Relaxed structures: P-4m2 HgCdTe2(100) [zincblende (110)] on Pm-3m SrTiO3(110)

2 cells of HgCdTe2(100) on 3 of SrTiO3(110), with [001] along [1-11]; the film is strained by +3.7% and +3.1% in the plane and −2.8% along its normal. The learned potential PET-MAD placed the film on the substrate, for up to three pairs of terminations. DFT then relaxed up to 6 Å on each side of the interface, with the rest of the substrate held and the rest of the film rigid, and the same atoms of each slab alone.

The strained slab of P-4m2 HgCdTe2(100) [zincblende (110)] alone (10 Cd, 10 Hg and 20 Te atoms), relaxed in r2SCAN+rVV10:
40
Lattice="3.902 5.5182 0 -7.804 5.5182 0 0 0 33.6" pbc="T T F"
Te 1.269 5.621 6.579
Te -2.632 8.386 6.576
Cd -1.411 5.974 7.346
Cd -5.31 8.731 7.348
Hg -1.699 1.423 8.884
Hg -5.6 4.182 8.883
Te -2.708 4.139 9.007
Te -6.613 6.896 9.008
Cd -1.671 5.619 11.219
Te 1.209 5.554 11.22
Te -2.693 8.313 11.22
Cd -5.573 8.378 11.219
Hg -1.65 1.477 13.46
Hg -5.552 4.236 13.46
Te -2.671 4.174 13.458
Te -6.574 6.933 13.458
Cd -1.671 5.619 15.697
Te 1.209 5.554 15.698
Te -2.693 8.313 15.698
Cd -5.573 8.378 15.697
Hg -1.65 1.477 17.938
Hg -5.552 4.236 17.938
Te -2.671 4.174 17.936
Te -6.574 6.933 17.936
Cd -1.671 5.619 20.175
Te 1.209 5.554 20.176
Te -2.693 8.313 20.176
Cd -5.573 8.378 20.175
Hg -1.65 1.477 22.416
Hg -5.552 4.236 22.416
Te -2.671 4.174 22.414
Te -6.574 6.933 22.414
Te 1.196 5.507 24.647
Te -2.706 8.266 24.647
Cd -1.68 5.581 24.705
Cd -5.582 8.34 24.705
Hg -1.385 1.844 26.288
Hg -5.287 4.603 26.288
Te -2.612 4.252 27.024
Te -6.514 7.011 27.024

The interface (10 Cd, 10 Hg, 63 O, 21 Sr, 20 Te and 21 Ti atoms), relaxed in r2SCAN+rVV10:
145
Lattice="3.902 5.5182 0 -7.804 5.5182 0 0 0 56" pbc="T T F"
O -5.85 4.438 7.303
O -1.948 4.438 7.303
O 1.954 4.438 7.303
O 0.002 2.602 8.209
O -3.9 8.12 8.209
O 0.002 8.12 8.209
Ti -1.95 3.034 8.332
Ti 1.952 3.034 8.332
Ti -1.95 8.552 8.332
Sr 0.002 0.075 8.385
Sr -3.901 5.593 8.385
Sr 0.001 5.593 8.385
O -5.852 6.721 9.622
O -1.95 6.721 9.622
O 1.952 6.721 9.622
O -1.952 3.964 9.882
O 1.951 3.964 9.882
O -1.952 9.482 9.882
O -3.902 5.501 11.117
O 0 5.502 11.117
Ti -5.851 5.583 11.109
Ti -1.949 5.583 11.109
Ti 1.953 5.583 11.109
O -3.902 11.02 11.117
Sr -3.901 2.793 11.156
Sr 0.001 2.793 11.156
Sr -3.901 8.312 11.156
O -1.951 1.38 12.502
O -5.853 4.139 12.502
O -1.951 4.139 12.502
O 1.951 4.139 12.502
O -5.853 6.898 12.502
O -1.951 6.898 12.502
Sr 0 0 13.882
O -3.902 2.759 13.882
Ti -1.951 2.759 13.882
O 0 2.759 13.882
Ti 1.951 2.759 13.882
Sr -3.902 5.518 13.882
Sr 0 5.518 13.882
O -3.902 8.277 13.882
Ti -1.951 8.277 13.882
O -1.951 1.38 15.261
O -5.853 4.139 15.261
O -1.951 4.139 15.261
O 1.951 4.139 15.261
O -5.853 6.898 15.261
O -1.951 6.898 15.261
O 0 0 16.641
Sr -3.902 2.759 16.641
Sr 0 2.759 16.641
Ti -5.853 5.518 16.641
O -3.902 5.518 16.641
Ti -1.951 5.518 16.641
O 0 5.518 16.641
Ti 1.951 5.518 16.641
Sr -3.902 8.277 16.641
O -1.951 1.38 18.02
O -5.853 4.139 18.02
O -1.951 4.139 18.02
O 1.951 4.139 18.02
O -5.853 6.898 18.02
O -1.951 6.898 18.02
Sr 0 0 19.4
O -3.902 2.759 19.4
Ti -1.951 2.759 19.4
O 0 2.759 19.4
Ti 1.951 2.759 19.4
Sr -3.902 5.518 19.4
Sr 0 5.518 19.4
O -3.902 8.277 19.4
Ti -1.951 8.277 19.4
O 1.945 4.146 20.725
O -5.85 4.155 20.709
O -1.949 4.158 20.716
O -1.952 1.404 20.843
O -5.842 6.911 20.839
O -1.964 6.917 20.846
Sr 0.009 2.75 22.11
Sr -3.899 2.764 22.127
Sr -3.921 8.268 22.101
O -3.906 10.992 22.137
O -3.903 5.431 22.185
Ti -5.864 5.543 22.173
Ti -1.95 5.546 22.172
O 0.003 5.486 22.157
Ti 1.948 5.556 22.179
O -2.028 9.417 23.334
O -1.882 3.907 23.355
O 1.954 3.901 23.373
O -5.855 6.646 23.689
O 1.965 6.635 23.699
O -1.97 6.652 23.694
O 0.004 8.136 24.845
Ti 1.929 2.942 24.911
Ti -1.94 2.961 24.902
Sr -3.891 5.529 24.915
Sr -0.014 5.557 24.919
Ti -1.948 8.47 24.87
Sr -3.908 11.02 24.934
O 0.001 2.514 25.029
O -3.919 8.078 25.069
O -5.783 4.335 25.93
O -1.95 4.344 25.963
O 1.865 4.332 25.981
Te 0.09 7.2 28.211
Te -3.813 10.1 28.378
Hg 1.3 4.777 28.92
Hg -2.576 7.68 28.913
Cd -2.894 3.063 30.528
Te -0.033 2.996 30.617
Te -3.862 5.776 30.565
Cd -6.722 5.885 30.634
Hg 1.046 4.475 32.832
Hg -2.857 7.234 32.832
Te 0.024 7.172 32.83
Te -3.878 9.931 32.83
Te 0.002 3.034 35.071
Cd -2.878 3.099 35.069
Te -3.899 5.793 35.071
Cd -6.78 5.858 35.069
Hg 1.046 4.475 37.31
Hg -2.857 7.234 37.31
Te 0.024 7.172 37.309
Te -3.878 9.931 37.309
Te 0.002 3.034 39.549
Cd -2.878 3.099 39.548
Te -3.899 5.793 39.549
Cd -6.78 5.858 39.548
Hg 1.046 4.475 41.789
Hg -2.857 7.234 41.789
Te 0.024 7.172 41.787
Te -3.878 9.931 41.787
Te 0.002 3.034 44.027
Cd -2.878 3.099 44.026
Te -3.899 5.793 44.027
Cd -6.78 5.858 44.026
Te -0.021 7.14 46.238
Te -3.923 9.899 46.238
Hg 0.986 4.426 46.363
Hg -2.916 7.185 46.363
Cd -2.623 3.461 47.899
Cd -6.524 6.22 47.899
Te 0.058 3.115 48.67
Te -3.844 5.874 48.67

The strained slab of P-4m2 HgCdTe2(100) [zincblende (110)] alone (10 Cd, 10 Hg and 20 Te atoms), relaxed in r2SCAN+rVV10:
40
Lattice="3.902 5.5182 0 -7.804 5.5182 0 0 0 33.6" pbc="T T F"
Te 0.056 7.231 6.58
Te -3.846 9.991 6.58
Hg 1.299 4.851 7.34
Hg -2.602 7.61 7.341
Cd -2.904 3.052 8.884
Cd -6.806 5.811 8.884
Te -0.028 2.979 8.966
Te -3.93 5.738 8.966
Hg 1.028 4.467 11.187
Hg -2.874 7.226 11.187
Te 0.006 7.165 11.186
Te -3.896 9.924 11.186
Te -0.015 3.026 13.426
Cd -2.895 3.091 13.425
Te -3.917 5.785 13.426
Cd -6.797 5.851 13.425
Hg 1.028 4.467 15.666
Hg -2.874 7.226 15.666
Te 0.006 7.165 15.664
Te -3.896 9.924 15.664
Te -0.015 3.026 17.904
Cd -2.895 3.091 17.903
Te -3.917 5.785 17.904
Cd -6.797 5.851 17.903
Hg 1.028 4.467 20.144
Hg -2.874 7.226 20.144
Te 0.006 7.165 20.142
Te -3.896 9.924 20.142
Te -0.015 3.026 22.383
Cd -2.895 3.091 22.381
Te -3.917 5.785 22.383
Cd -6.797 5.851 22.381
Te -0.038 7.132 24.594
Te -3.94 9.891 24.594
Hg 0.969 4.418 24.718
Hg -2.933 7.178 24.718
Cd -2.64 3.453 26.255
Cd -6.542 6.212 26.255
Te 0.041 3.107 27.026
Te -3.861 5.866 27.026
